Relaxed surfaces of WTi2N4 (Cmmm)

Miller indices refer to the conventional cell with roughly a = 6.0 Å, b = 8.2 Å, c = 2.9 Å. A slab's termination, or an adsorbate's site, needn't be the most stable one. Unless it was free, the lattice is the bulk crystal's, which may come from another functional.

A (201) slab with O added as an adsorbate (N16OTi8W4), relaxed in RPBE with the first 14 atoms held:
29
Lattice="6.0053 0 0 0.0538 6.0051 0 0 0 21.3029" pbc="T T F"
N 4.381 4.342 5.89
N 4.384 1.519 6.25
N 1.568 1.554 6.152
N 1.558 4.371 6.25
Ti 3.034 0.052 6.343
Ti 0.08 3.033 6.343
W 3.1 3.072 6.376
W 1.453 1.44 8.273
N 2.98 2.953 8.251
N 6.006 3.012 8.31
N 3.065 5.979 8.31
N 0.01 0.01 8.396
Ti 4.579 1.437 8.416
Ti 1.478 4.566 8.416
N 1.451 1.436 10.317
N 4.514 1.53 10.521
Ti 5.891 3.149 10.469
N 1.573 4.498 10.521
N 4.677 4.632 10.458
Ti 3.208 5.859 10.472
W 0.102 0.097 10.658
Ti 4.358 1.655 12.495
Ti 1.691 4.338 12.494
N 5.947 3.142 12.561
N 3.2 5.917 12.561
N 6.024 5.963 12.589
N 3.176 3.146 12.876
W 4.625 4.584 13.179
O 4.72 4.678 14.897
